Relaxed structures: amorphous Al0.9Ho0.1O1.29N0.14 on GaN

The learned potential PET-MAD made the insulator by melting and quenching. DFT then relaxed each cell, the stacks only partly.

A periodic stack with two interfaces, and hydrogen caps where the channel is cut (Al47Ga120H18Ho5N128O75), relaxed in r2SCAN:
393
Lattice="9.5674 5.5237 0 -9.5674 5.5237 0 0 0 45.7186" pbc="T T T"
Ga 3.17 5.542 0.04
Ga 6.42 5.481 0.041
Ga -1.601 8.229 0.047
Ga 1.653 8.276 0.018
Ga -0.007 11.017 0.019
Ga -6.404 5.532 0.099
Ga -3.198 5.466 0.06
N 0.063 1.844 0.543
N -4.818 4.554 0.608
N 4.791 4.57 0.569
N 0.035 7.338 0.557
N -1.62 4.573 0.692
N 1.595 4.64 0.693
N -3.165 7.308 0.696
N 6.397 7.321 0.657
N -6.349 7.38 0.658
N 3.236 7.377 0.662
N -1.575 10.082 0.675
N 1.583 10.112 0.673
Ga -3.189 1.842 2.583
Ga 0.007 1.849 2.552
Ga 3.193 1.85 2.599
Ga -4.786 4.588 2.582
Ga -1.596 4.597 2.602
Ga 1.59 4.61 2.607
Ga 4.784 4.598 2.57
Ga -3.189 7.356 2.619
Ga 0.008 7.354 2.559
Ga 3.202 7.372 2.595
Ga -1.593 10.123 2.614
Ga 1.59 10.123 2.613
N 0 0 3.237
N -4.784 2.762 3.237
N -1.595 2.762 3.237
N 1.595 2.762 3.237
N 4.784 2.762 3.237
N -6.378 5.524 3.237
N -3.189 5.524 3.237
N 0 5.524 3.237
N 3.189 5.524 3.237
N 6.378 5.524 3.237
N -1.595 8.286 3.237
N 1.595 8.286 3.237
Ga 0 0 5.194
Ga -4.784 2.762 5.194
Ga -1.595 2.762 5.194
Ga 1.595 2.762 5.194
Ga 4.784 2.762 5.194
Ga -6.378 5.524 5.194
Ga -3.189 5.524 5.194
Ga 0 5.524 5.194
Ga 3.189 5.524 5.194
Ga 6.378 5.524 5.194
Ga -1.595 8.286 5.194
Ga 1.595 8.286 5.194
N -3.189 1.841 5.835
N 0 1.841 5.835
N 3.189 1.841 5.835
N -7.973 4.603 5.835
N -4.784 4.603 5.835
N -1.595 4.603 5.835
N 1.595 4.603 5.835
N 4.784 4.603 5.835
N 7.973 4.603 5.835
N -3.189 7.365 5.835
N 0 7.365 5.835
N 3.189 7.365 5.835
Ga -3.189 1.841 7.792
Ga 0 1.841 7.792
Ga 3.189 1.841 7.792
Ga -7.973 4.603 7.792
Ga -4.784 4.603 7.792
Ga -1.595 4.603 7.792
Ga 1.595 4.603 7.792
Ga 4.784 4.603 7.792
Ga 7.973 4.603 7.792
Ga -3.189 7.365 7.792
Ga 0 7.365 7.792
Ga 3.189 7.365 7.792
N 0 0 8.432
N -4.784 2.762 8.432
N -1.595 2.762 8.432
N 1.595 2.762 8.432
N 4.784 2.762 8.432
N -6.378 5.524 8.432
N -3.189 5.524 8.432
N 0 5.524 8.432
N 3.189 5.524 8.432
N 6.378 5.524 8.432
N -1.595 8.286 8.432
N 1.595 8.286 8.432
Ga 0 0 10.389
Ga -4.784 2.762 10.389
Ga -1.595 2.762 10.389
Ga 1.595 2.762 10.389
Ga 4.784 2.762 10.389
Ga -6.378 5.524 10.389
Ga -3.189 5.524 10.389
Ga 0 5.524 10.389
Ga 3.189 5.524 10.389
Ga 6.378 5.524 10.389
Ga -1.595 8.286 10.389
Ga 1.595 8.286 10.389
N -3.189 1.841 11.029
N 0 1.841 11.029
N 3.189 1.841 11.029
N -7.973 4.603 11.029
N -4.784 4.603 11.029
N -1.595 4.603 11.029
N 1.595 4.603 11.029
N 4.784 4.603 11.029
N 7.973 4.603 11.029
N -3.189 7.365 11.029
N 0 7.365 11.029
N 3.189 7.365 11.029
H -3.189 1.841 12.049
H 0 1.841 12.049
H 3.189 1.841 12.049
H -7.973 4.603 12.049
H -1.595 4.603 12.049
H 4.784 4.603 12.049
H -3.189 7.365 12.049
H 0 7.365 12.049
H 3.189 7.365 12.049
H -3.189 1.841 16.009
H 0 1.841 16.009
H 3.189 1.841 16.009
H -7.973 4.603 16.009
H -1.595 4.603 16.009
H 4.784 4.603 16.009
H -3.189 7.365 16.009
H 0 7.365 16.009
H 3.189 7.365 16.009
N -3.189 1.841 17.029
N 0 1.841 17.029
N 3.189 1.841 17.029
N -7.973 4.603 17.029
N -4.784 4.603 17.029
N -1.595 4.603 17.029
N 1.595 4.603 17.029
N 4.784 4.603 17.029
N 7.973 4.603 17.029
N -3.189 7.365 17.029
N 0 7.365 17.029
N 3.189 7.365 17.029
Ga 0 0 17.669
Ga -4.784 2.762 17.669
Ga -1.595 2.762 17.669
Ga 1.595 2.762 17.669
Ga 4.784 2.762 17.669
Ga -6.378 5.524 17.669
Ga -3.189 5.524 17.669
Ga 0 5.524 17.669
Ga 3.189 5.524 17.669
Ga 6.378 5.524 17.669
Ga -1.595 8.286 17.669
Ga 1.595 8.286 17.669
N 0 0 19.626
N -4.784 2.762 19.626
N -1.595 2.762 19.626
N 1.595 2.762 19.626
N 4.784 2.762 19.626
N -6.378 5.524 19.626
N -3.189 5.524 19.626
N 0 5.524 19.626
N 3.189 5.524 19.626
N 6.378 5.524 19.626
N -1.595 8.286 19.626
N 1.595 8.286 19.626
Ga -3.189 1.841 20.266
Ga 0 1.841 20.266
Ga 3.189 1.841 20.266
Ga -7.973 4.603 20.266
Ga -4.784 4.603 20.266
Ga -1.595 4.603 20.266
Ga 1.595 4.603 20.266
Ga 4.784 4.603 20.266
Ga 7.973 4.603 20.266
Ga -3.189 7.365 20.266
Ga 0 7.365 20.266
Ga 3.189 7.365 20.266
N -3.189 1.841 22.223
N 0 1.841 22.223
N 3.189 1.841 22.223
N -7.973 4.603 22.223
N -4.784 4.603 22.223
N -1.595 4.603 22.223
N 1.595 4.603 22.223
N 4.784 4.603 22.223
N 7.973 4.603 22.223
N -3.189 7.365 22.223
N 0 7.365 22.223
N 3.189 7.365 22.223
Ga 0 0 22.863
Ga -4.784 2.762 22.863
Ga -1.595 2.762 22.863
Ga 1.595 2.762 22.863
Ga 4.784 2.762 22.863
Ga -6.378 5.524 22.863
Ga -3.189 5.524 22.863
Ga 0 5.524 22.863
Ga 3.189 5.524 22.863
Ga 6.378 5.524 22.863
Ga -1.595 8.286 22.863
Ga 1.595 8.286 22.863
N 0 0 24.82
N -4.784 2.762 24.82
N -1.595 2.762 24.82
N 1.595 2.762 24.82
N 4.784 2.762 24.82
N -6.378 5.524 24.82
N -3.189 5.524 24.82
N 0 5.524 24.82
N 3.189 5.524 24.82
N 6.378 5.524 24.82
N -1.595 8.286 24.82
N 1.595 8.286 24.82
Ga 3.191 1.848 25.408
Ga -4.791 4.596 25.42
Ga -1.584 4.602 25.43
Ga -3.195 7.368 25.431
Ga 0.008 1.834 25.465
Ga 1.597 4.617 25.51
Ga 4.771 4.629 25.52
Ga 7.984 4.614 25.496
Ga 0.001 7.365 25.464
Ga 3.187 7.368 25.489
Ga 6.377 7.362 25.52
Ga 1.578 10.132 25.451
N 3.199 1.887 27.304
N -4.809 4.599 27.323
N -1.582 4.607 27.345
N 0.027 1.849 27.398
N -8.029 4.635 27.373
N -3.221 7.374 27.373
N -0.009 7.383 27.423
N 3.169 7.419 27.442
N 7.998 4.618 27.459
N 1.577 4.658 27.495
N 4.729 4.687 27.529
N 6.382 7.356 27.57
Ga -3.206 5.504 27.891
Ga -6.411 5.564 27.922
Ga -1.539 2.786 28.02
Ga 1.644 2.782 28.008
Ga 4.745 2.791 27.97
Ga -1.63 8.271 28
Ga 1.565 8.348 28.016
Ga -4.811 2.813 28.096
Ga -0.049 5.552 28.097
Ga 0.025 0.054 28.184
Ga 6.398 5.471 28.186
Ga 3.094 5.643 28.275
O -3.231 4.947 29.653
O 1.885 2.588 29.818
O -1.032 3.033 29.826
N -6.409 5.593 29.751
O -4.783 8.237 29.839
O -5.123 3.064 29.949
O -0.516 5.788 29.898
O -1.804 8.029 29.86
O 1.326 8.569 29.931
O 6.669 4.895 29.99
O 2.713 6.227 30.021
N 0.143 0.277 30.153
Al -1.7 4.563 30.487
Al -4.873 4.823 30.464
Al 0.361 2.137 30.626
Al -3.291 8.748 30.634
Al -7.847 4.838 30.717
Al -6.081 7.239 30.671
Al -0.216 7.654 30.721
Al 3.057 7.98 30.904
Al 8.186 5.214 31.077
N -4.692 6.154 31.716
Al 2.273 5.62 31.795
O -0.69 9.17 31.833
O 3.063 4.067 31.918
O 0.713 6.729 31.902
O 7.451 6.471 31.996
N -6.876 4.023 32.097
O -2.321 4.3 32.112
O -7.125 6.916 32.106
O 0.359 2.925 32.217
O 3.53 6.891 32.26
O -3.212 9.132 32.359
Ho 5.398 5.623 32.85
Al -3.317 5.657 32.793
Al 2.053 2.976 32.866
O -1.917 6.741 32.934
Al -6.057 5.602 32.974
Al -1.684 8.525 33.229
Ho -1.547 2.55 33.41
Al -0.211 6.002 33.501
O 1.574 5.502 33.612
Ho 2.187 7.85 33.879
O -4.485 5.154 34.05
O -0.121 7.607 34.274
O -0.357 0.803 34.355
O -6.882 6.171 34.534
N 6.46 6.774 34.489
O 2.438 3.21 34.571
O -0.747 4.64 34.566
O 4.122 5.482 34.642
O -1.688 9.491 34.797
Al 2.46 5.043 35.139
Al -8.478 5.7 35.083
Al 7.765 5.747 35.22
O 4.017 8.381 35.302
O 1.195 9.505 35.37
Al 4.948 6.81 35.523
Al -4.817 4.458 35.623
Al -0.348 8.65 35.655
O 2.148 6.748 35.816
Al 2.646 1.989 35.864
Al -0.228 4.448 36.232
O 1.105 1.189 36.53
O -3.464 4.382 36.613
O 1.47 4.394 36.57
O -6.071 5.039 36.748
O -1.077 3.04 36.959
O 8.028 5.829 37.016
Ho 2.434 8.427 37.053
O 3.438 2.66 37.241
O 5.2 6.391 37.152
O 0.067 8.153 37.261
O -3.178 9.054 37.397
O -1.015 5.501 37.498
Al -0.264 1.63 37.691
Al -2.252 4.15 37.722
Al 6.366 5.252 37.704
Al 2.278 3.761 38.077
Al -0.571 6.97 38.347
Al -5.805 5.395 38.408
Al -3.58 7.889 38.581
O 0.979 2.642 38.693
O -6.389 3.778 39.008
O -4.184 6.052 38.979
N 2.791 5.124 39.235
O -1.984 7.469 39.303
O -2.557 3.85 39.416
O 6.052 5.348 39.491
O -0.978 1.209 39.569
O -6.604 6.369 39.607
O 4.859 3.045 39.757
O 0.425 7.109 39.854
Al 4.397 4.75 40.069
Al 1.901 6.195 40.422
Ho 1.111 1.622 40.532
Al -3.493 5.088 40.452
Al 7.493 5.549 40.464
Al -5.366 7.193 40.573
Al -1.76 2.828 40.706
Al 3.03 9.282 40.741
Al -1.05 7.85 40.804
O -4.92 4.25 41.348
O -0.195 3.259 41.371
O 2.809 7.59 41.353
N -1.441 9.586 41.361
O -7.785 4.758 41.522
O -3.935 6.6 41.504
O 6.991 6.941 41.521
O 2.966 2.195 41.731
O -2.461 4.225 41.787
O 4.069 4.925 41.791
O 1.29 5.314 41.844
O -1.351 6.564 42.005
Al -0.463 4.876 42.289
Al 2.647 4.606 42.756
Al -3.88 4.083 42.859
Al -2.972 6.97 43
Al 3.257 7.433 43.083
Al -1.582 9.814 43.15
Al -7.976 4.632 43.221
Al 6.539 7.033 43.217
Al -6.231 7.401 43.372
N 4.955 8.05 43.646
O -1.862 2.552 43.916
O -3.373 5.433 43.922
O 6.737 5.404 43.883
O -4.593 7.752 43.886
O -1.974 8.255 43.932
O 2.079 8.577 43.897
O -0.032 10.474 43.896
O 2.369 3.235 43.982
O -0.203 4.868 43.998
O -6.828 5.822 43.967
O 2.938 5.921 43.958
Ga 4.837 8.227 45.625
Ga -1.57 2.779 45.654
Ga 1.656 2.86 45.708
Ga -0.026 5.455 45.652
Ga -4.708 8.23 45.703

A periodic stack with two interfaces, and hydrogen caps where the channel is cut (Al47Ga120H18Ho5N128O75), relaxed in r2SCAN:
393
Lattice="9.5674 5.5237 0 -9.5674 5.5237 0 0 0 45.7374" pbc="T T T"
Ga -1.652 2.688 0.05
Ga 1.561 8.196 0.004
Ga -0.061 10.863 0.021
Ga -6.434 5.54 0.128
Ga -0.016 5.478 0.064
Ga -3.206 5.56 0.298
N -0.036 1.738 0.602
N 1.605 4.584 0.61
N 4.754 4.578 0.575
N -0.049 7.332 0.611
N -3.198 7.41 0.64
N 3.111 1.861 0.661
N -4.81 4.642 0.676
N -1.627 4.559 0.651
N 7.838 4.581 0.664
N 3.168 7.337 0.657
N 6.297 7.398 0.655
N 1.578 10.042 0.681
Ga 4.78 4.603 2.543
Ga 0.005 1.821 2.572
Ga 3.181 1.855 2.592
Ga -4.797 4.592 2.63
Ga -1.589 4.59 2.632
Ga 1.613 4.6 2.571
Ga 7.945 4.599 2.586
Ga -3.19 7.4 2.593
Ga -0.01 7.372 2.577
Ga 3.188 7.358 2.576
Ga 6.36 7.366 2.584
Ga 1.588 10.111 2.612
N 0 0 3.237
N -4.784 2.762 3.237
N -1.595 2.762 3.237
N 1.595 2.762 3.237
N 4.784 2.762 3.237
N -6.378 5.524 3.237
N -3.189 5.524 3.237
N 0 5.524 3.237
N 3.189 5.524 3.237
N 6.378 5.524 3.237
N -1.595 8.286 3.237
N 1.595 8.286 3.237
Ga 0 0 5.194
Ga -4.784 2.762 5.194
Ga -1.595 2.762 5.194
Ga 1.595 2.762 5.194
Ga 4.784 2.762 5.194
Ga -6.378 5.524 5.194
Ga -3.189 5.524 5.194
Ga 0 5.524 5.194
Ga 3.189 5.524 5.194
Ga 6.378 5.524 5.194
Ga -1.595 8.286 5.194
Ga 1.595 8.286 5.194
N -3.189 1.841 5.835
N 0 1.841 5.835
N 3.189 1.841 5.835
N -7.973 4.603 5.835
N -4.784 4.603 5.835
N -1.595 4.603 5.835
N 1.595 4.603 5.835
N 4.784 4.603 5.835
N 7.973 4.603 5.835
N -3.189 7.365 5.835
N 0 7.365 5.835
N 3.189 7.365 5.835
Ga -3.189 1.841 7.792
Ga 0 1.841 7.792
Ga 3.189 1.841 7.792
Ga -7.973 4.603 7.792
Ga -4.784 4.603 7.792
Ga -1.595 4.603 7.792
Ga 1.595 4.603 7.792
Ga 4.784 4.603 7.792
Ga 7.973 4.603 7.792
Ga -3.189 7.365 7.792
Ga 0 7.365 7.792
Ga 3.189 7.365 7.792
N 0 0 8.432
N -4.784 2.762 8.432
N -1.595 2.762 8.432
N 1.595 2.762 8.432
N 4.784 2.762 8.432
N -6.378 5.524 8.432
N -3.189 5.524 8.432
N 0 5.524 8.432
N 3.189 5.524 8.432
N 6.378 5.524 8.432
N -1.595 8.286 8.432
N 1.595 8.286 8.432
Ga 0 0 10.389
Ga -4.784 2.762 10.389
Ga -1.595 2.762 10.389
Ga 1.595 2.762 10.389
Ga 4.784 2.762 10.389
Ga -6.378 5.524 10.389
Ga -3.189 5.524 10.389
Ga 0 5.524 10.389
Ga 3.189 5.524 10.389
Ga 6.378 5.524 10.389
Ga -1.595 8.286 10.389
Ga 1.595 8.286 10.389
N -3.189 1.841 11.029
N 0 1.841 11.029
N 3.189 1.841 11.029
N -7.973 4.603 11.029
N -4.784 4.603 11.029
N -1.595 4.603 11.029
N 1.595 4.603 11.029
N 4.784 4.603 11.029
N 7.973 4.603 11.029
N -3.189 7.365 11.029
N 0 7.365 11.029
N 3.189 7.365 11.029
H -3.189 1.841 12.049
H 0 1.841 12.049
H 3.189 1.841 12.049
H -7.973 4.603 12.049
H -1.595 4.603 12.049
H 4.784 4.603 12.049
H -3.189 7.365 12.049
H 0 7.365 12.049
H 3.189 7.365 12.049
H -3.189 1.841 16.009
H 0 1.841 16.009
H 3.189 1.841 16.009
H -7.973 4.603 16.009
H -1.595 4.603 16.009
H 4.784 4.603 16.009
H -3.189 7.365 16.009
H 0 7.365 16.009
H 3.189 7.365 16.009
N -3.189 1.841 17.029
N 0 1.841 17.029
N 3.189 1.841 17.029
N -7.973 4.603 17.029
N -4.784 4.603 17.029
N -1.595 4.603 17.029
N 1.595 4.603 17.029
N 4.784 4.603 17.029
N 7.973 4.603 17.029
N -3.189 7.365 17.029
N 0 7.365 17.029
N 3.189 7.365 17.029
Ga 0 0 17.669
Ga -4.784 2.762 17.669
Ga -1.595 2.762 17.669
Ga 1.595 2.762 17.669
Ga 4.784 2.762 17.669
Ga -6.378 5.524 17.669
Ga -3.189 5.524 17.669
Ga 0 5.524 17.669
Ga 3.189 5.524 17.669
Ga 6.378 5.524 17.669
Ga -1.595 8.286 17.669
Ga 1.595 8.286 17.669
N 0 0 19.626
N -4.784 2.762 19.626
N -1.595 2.762 19.626
N 1.595 2.762 19.626
N 4.784 2.762 19.626
N -6.378 5.524 19.626
N -3.189 5.524 19.626
N 0 5.524 19.626
N 3.189 5.524 19.626
N 6.378 5.524 19.626
N -1.595 8.286 19.626
N 1.595 8.286 19.626
Ga -3.189 1.841 20.266
Ga 0 1.841 20.266
Ga 3.189 1.841 20.266
Ga -7.973 4.603 20.266
Ga -4.784 4.603 20.266
Ga -1.595 4.603 20.266
Ga 1.595 4.603 20.266
Ga 4.784 4.603 20.266
Ga 7.973 4.603 20.266
Ga -3.189 7.365 20.266
Ga 0 7.365 20.266
Ga 3.189 7.365 20.266
N -3.189 1.841 22.223
N 0 1.841 22.223
N 3.189 1.841 22.223
N -7.973 4.603 22.223
N -4.784 4.603 22.223
N -1.595 4.603 22.223
N 1.595 4.603 22.223
N 4.784 4.603 22.223
N 7.973 4.603 22.223
N -3.189 7.365 22.223
N 0 7.365 22.223
N 3.189 7.365 22.223
Ga 0 0 22.863
Ga -4.784 2.762 22.863
Ga -1.595 2.762 22.863
Ga 1.595 2.762 22.863
Ga 4.784 2.762 22.863
Ga -6.378 5.524 22.863
Ga -3.189 5.524 22.863
Ga 0 5.524 22.863
Ga 3.189 5.524 22.863
Ga 6.378 5.524 22.863
Ga -1.595 8.286 22.863
Ga 1.595 8.286 22.863
N 0 0 24.82
N -4.784 2.762 24.82
N -1.595 2.762 24.82
N 1.595 2.762 24.82
N 4.784 2.762 24.82
N -6.378 5.524 24.82
N -3.189 5.524 24.82
N 0 5.524 24.82
N 3.189 5.524 24.82
N 6.378 5.524 24.82
N -1.595 8.286 24.82
N 1.595 8.286 24.82
Ga 0.01 1.844 25.444
Ga -1.589 4.605 25.422
Ga -7.972 4.608 25.469
Ga -4.778 4.603 25.463
Ga 1.604 4.608 25.454
Ga 4.785 4.593 25.484
Ga 7.973 4.618 25.48
Ga -6.364 7.362 25.452
Ga -3.187 7.37 25.468
Ga 0.001 7.382 25.454
Ga 3.198 7.367 25.502
Ga 6.373 7.363 25.486
N 0.056 1.887 27.369
N -7.955 4.624 27.425
N -4.717 4.622 27.393
N -1.527 4.62 27.35
N 4.801 4.571 27.446
N 1.637 4.653 27.4
N 7.987 4.676 27.439
N -6.308 7.358 27.368
N -3.127 7.379 27.417
N 0.022 7.434 27.409
N -3.171 1.843 27.463
N 3.231 7.38 27.491
Ga 0.042 5.584 27.943
Ga -1.555 2.782 27.965
Ga 1.691 2.793 27.998
Ga -6.32 5.522 28.036
Ga -3.099 5.531 27.982
Ga 0.036 0.082 28.068
Ga 3.232 5.519 28.105
Ga 6.344 5.526 28.091
Ga -4.726 8.24 28.125
Ga -1.578 8.35 28.065
Ga 1.628 8.316 28.058
Ga -4.737 2.804 28.173
O -1.212 2.974 29.793
O -2.866 5.327 29.843
O -0.028 5.787 29.82
N 1.865 2.728 29.866
O -4.604 3.066 29.949
O -1.713 8.636 29.885
N 0.019 0.211 30.027
O 3.288 5.319 29.954
O 6.252 5.312 30.01
N -6.292 5.433 29.955
O -4.721 7.911 29.96
O 1.469 8.45 29.971
Al 0.229 2.143 30.517
Al -7.924 4.702 30.549
Al -4.557 4.694 30.512
Al 7.931 4.801 30.502
Al -6.272 7.234 30.525
Al -1.21 4.579 30.625
Al 0.728 7.074 30.922
Al 2.015 4.28 31.012
Al 4.721 5.055 31.091
Ho -2.61 7.239 31.519
O 0.291 3.601 31.66
O 3.479 3.986 32.02
O -4.144 5.459 32.013
O 1.492 5.832 31.966
O -0.297 7.943 32.015
O 8.067 4.84 32.237
O -1.391 5.398 32.151
O -6.671 7.093 32.222
O -8.09 4.761 32.32
O 5.07 5.883 32.593
O -3.766 8.498 32.773
Al -0.072 9.493 32.762
Al 0.139 5.039 33.069
Al 4.119 2.565 33.231
Al -7.059 5.909 33.568
Al -4.124 5.37 33.745
Ho 3.193 5.541 33.812
Ho 6.642 5.094 33.935
O -5.427 6.451 34.141
O 1.246 4.215 34.19
O 2.409 7.557 34.272
O -4.579 3.777 34.374
O -0.185 6.293 34.386
O -0.131 9.295 34.491
O 1.38 1.347 34.558
O 3.598 3.449 34.736
O -2.869 6.081 34.718
Al 0.741 7.713 34.842
O -7.294 4.649 34.891
O 8.385 6.168 34.965
Al 3.366 8.824 35.063
Al 1.707 2.93 35.311
Al -9.023 5.417 35.332
O -1.867 3.836 35.378
O 4.631 5.736 35.486
O 6.502 3.756 35.581
Al -1.192 5.552 35.684
Al -1.394 2.152 35.856
Al -3.637 3.555 35.922
Al 4.801 3.934 36.121
Al -3.479 6.617 36.304
O 0.154 2.608 36.476
O 0.854 7.938 36.531
O 4.191 8.334 36.55
O -3.008 1.972 36.612
O -1.777 6.924 36.794
O -4.763 7.689 36.788
O -3.836 4.997 36.955
O 0.182 5.328 37.008
Ho -1.413 9.082 37.002
O 0.265 10.576 37.03
O 2.384 3.202 37.093
Al 4.968 6.648 37.142
Al 0.722 3.761 37.688
O 5.039 4.803 37.706
Al -6.181 7.408 37.822
Al 0.481 6.921 37.864
O -6.747 5.754 38.01
Al 1.339 10.15 38.364
Ho -4.906 4.077 38.619
O -0.002 8.498 38.79
N 4.698 7.312 38.962
O -2.506 8.797 38.974
Al 5.411 3.877 39.186
O 1.675 6.376 39.151
O 4.197 2.508 39.329
N 0.231 3.765 39.418
O 2.498 9.107 39.414
O -1.823 1.401 39.611
O -2.832 4.121 39.773
O -1.045 6.303 39.836
Al 3.046 7.387 39.795
Al -1.383 3.141 39.942
O -8.687 5.605 39.866
Al -1.26 8.074 40.001
Al 0.525 5.401 40.139
Al 5.95 6.586 40.119
O -5.369 5.211 40.406
O 5.528 4.957 40.5
Al -0.434 0.909 40.633
Al -7.13 5.146 40.69
Al -2.476 5.543 40.723
Al -5.15 6.931 40.702
N -3.418 7.003 41.285
O -0.68 2.469 41.592
O -6.737 6.865 41.562
O 3.355 7.152 41.576
O -0.669 8.167 41.745
O 0.908 5.924 41.806
O 6.148 7.265 41.763
O -1.473 4.962 42.085
O 8.612 5.523 42.058
O 1.732 9.789 42.06
Al -0.009 9.604 42.577
Al -0.665 6.462 42.75
Al -2.051 1.297 42.815
Al 2.218 6.547 42.783
Al 4.812 6.944 42.948
Al -0.356 3.654 42.996
Al -3.468 7.505 42.985
Al 2.882 1.696 43.276
Al 2.885 9.347 43.358
O 1.434 2.689 43.788
N -5.123 3.019 43.812
O 3.438 5.773 43.782
N -5.002 7.835 43.819
O 1.66 7.937 43.828
O -1.457 2.595 43.946
O 6.268 6.021 43.882
O -1.934 7.283 43.88
O 0.019 5.227 43.984
O -6.749 5.525 44.035
O -0.308 9.704 44.295
Ga 4.719 2.727 45.639
Ga -4.844 2.815 45.632
Ga 3.208 5.533 45.647
Ga -1.561 8.304 45.567
Ga 1.513 2.746 45.686
Ga 6.31 5.569 45.692
